Relaxed structures from a DFT study of HCOO adsorbed on Pt(111)

They can include metastable forms and reference structures, such as a clean host or a free molecule. Learned potentials proposed many of the starting structures, and made any amorphous part.

A slab (CHO2Pt76), relaxed in rev-vdW-DF2 with the first 38 atoms held:
80
Lattice="12.1874 0 0 -6.0937 10.5546 0 0 0 22.5" pbc="T T F"
Pt 0 0 6
Pt 4.811 0.555 6
Pt 9.622 1.111 6
Pt 2.245 1.667 6
Pt 7.056 2.222 6
Pt -0.321 2.777 6
Pt 4.49 3.333 6
Pt 9.301 3.889 6
Pt 1.924 4.444 6
Pt 6.735 5 6
Pt -0.641 5.555 6
Pt 4.169 6.111 6
Pt -3.207 6.666 6
Pt 1.604 7.222 6
Pt 6.414 7.777 6
Pt -0.962 8.333 6
Pt 3.849 8.888 6
Pt -3.528 9.444 6
Pt 1.283 9.999 6
Pt 3.207 0.37 8.283
Pt 8.018 0.926 8.283
Pt 0.641 1.481 8.283
Pt 5.452 2.037 8.283
Pt 10.263 2.592 8.283
Pt 2.886 3.148 8.283
Pt 7.697 3.703 8.283
Pt 0.321 4.259 8.283
Pt 5.132 4.814 8.283
Pt -2.245 5.37 8.283
Pt 2.566 5.925 8.283
Pt 7.377 6.481 8.283
Pt 0 7.036 8.283
Pt 4.811 7.592 8.283
Pt -2.566 8.147 8.283
Pt 2.245 8.703 8.283
Pt -5.132 9.258 8.283
Pt -0.321 9.814 8.283
Pt 4.49 10.369 8.283
Pt 6.426 0.744 10.531
Pt 11.238 1.292 10.534
Pt 3.847 1.861 10.531
Pt 8.667 2.403 10.539
Pt 1.282 2.96 10.535
Pt 6.095 3.518 10.541
Pt -1.281 4.071 10.536
Pt 3.527 4.633 10.54
Pt 8.341 5.178 10.525
Pt 0.964 5.742 10.54
Pt 5.777 6.295 10.535
Pt 3.206 7.411 10.534
Pt 5.458 9.073 10.541
Pt 2.893 10.179 10.534
Pt 1.63 0.162 10.587
Pt -1.595 6.859 10.557
Pt -4.161 7.97 10.557
Pt 0.617 8.518 10.585
Pt -1.919 9.63 10.562
Pt 12.171 0.024 12.838
Pt 4.839 0.616 12.795
Pt 9.636 1.127 12.834
Pt 2.252 1.715 12.831
Pt 7.076 2.243 12.836
Pt -0.311 2.785 12.837
Pt 4.503 3.36 12.838
Pt 9.311 3.891 12.835
Pt 1.935 4.46 12.837
Pt 6.738 5.01 12.833
Pt -0.626 5.54 12.825
Pt 4.178 6.123 12.834
Pt -3.214 6.63 12.796
Pt 1.641 7.221 12.834
Pt 6.404 7.777 12.825
Pt 3.86 8.9 12.839
Pt 1.321 10.033 12.828
Pt -0.922 8.343 12.896
Pt -3.541 9.478 12.898
O -1.191 8.414 14.992
O -3.298 9.327 14.993
C -2.246 8.867 15.524
H -2.25 8.857 16.63

A slab (CHO2Pt76), relaxed in rev-vdW-DF2 with the first 38 atoms held:
80
Lattice="12.1874 0 0 -6.0937 10.5546 0 0 0 22.5" pbc="T T F"
Pt 0 0 6
Pt 4.811 0.555 6
Pt 9.622 1.111 6
Pt 2.245 1.667 6
Pt 7.056 2.222 6
Pt -0.321 2.777 6
Pt 4.49 3.333 6
Pt 9.301 3.889 6
Pt 1.924 4.444 6
Pt 6.735 5 6
Pt -0.641 5.555 6
Pt 4.169 6.111 6
Pt -3.207 6.666 6
Pt 1.604 7.222 6
Pt 6.414 7.777 6
Pt -0.962 8.333 6
Pt 3.849 8.888 6
Pt -3.528 9.444 6
Pt 1.283 9.999 6
Pt 3.207 0.37 8.283
Pt 8.018 0.926 8.283
Pt 0.641 1.481 8.283
Pt 5.452 2.037 8.283
Pt 10.263 2.592 8.283
Pt 2.886 3.148 8.283
Pt 7.697 3.703 8.283
Pt 0.321 4.259 8.283
Pt 5.132 4.814 8.283
Pt -2.245 5.37 8.283
Pt 2.566 5.925 8.283
Pt 7.377 6.481 8.283
Pt 0 7.036 8.283
Pt 4.811 7.592 8.283
Pt -2.566 8.147 8.283
Pt 2.245 8.703 8.283
Pt -5.132 9.258 8.283
Pt -0.321 9.814 8.283
Pt 4.49 10.369 8.283
Pt 1.607 0.183 10.535
Pt 11.224 1.299 10.534
Pt 1.288 2.962 10.541
Pt -1.276 4.068 10.534
Pt 8.35 5.187 10.531
Pt 0.975 5.735 10.534
Pt 5.771 6.304 10.531
Pt -1.596 6.846 10.539
Pt 3.206 7.403 10.535
Pt -4.168 7.961 10.541
Pt 0.643 8.514 10.536
Pt 5.451 9.076 10.54
Pt -1.922 9.621 10.525
Pt 2.888 10.185 10.54
Pt 6.423 0.748 10.557
Pt 3.857 1.859 10.557
Pt 8.634 2.407 10.585
Pt 6.099 3.519 10.562
Pt 3.554 4.605 10.587
Pt 0.008 0.011 12.834
Pt 4.804 0.517 12.796
Pt 9.658 1.108 12.834
Pt 2.234 1.664 12.825
Pt -0.31 2.788 12.839
Pt 9.338 3.921 12.828
Pt 1.907 4.466 12.837
Pt 6.763 5.059 12.795
Pt -0.628 5.569 12.834
Pt 4.176 6.158 12.832
Pt -3.188 6.685 12.836
Pt 1.613 7.227 12.837
Pt 6.427 7.802 12.838
Pt -0.953 8.333 12.835
Pt 3.859 8.902 12.837
Pt -3.525 9.452 12.833
Pt 1.298 9.982 12.825
Pt 7.095 2.23 12.895
Pt 4.476 3.366 12.897
O 6.825 2.3 14.991
O 4.717 3.211 14.992
C 5.768 2.749 15.524
H 5.763 2.735 16.63
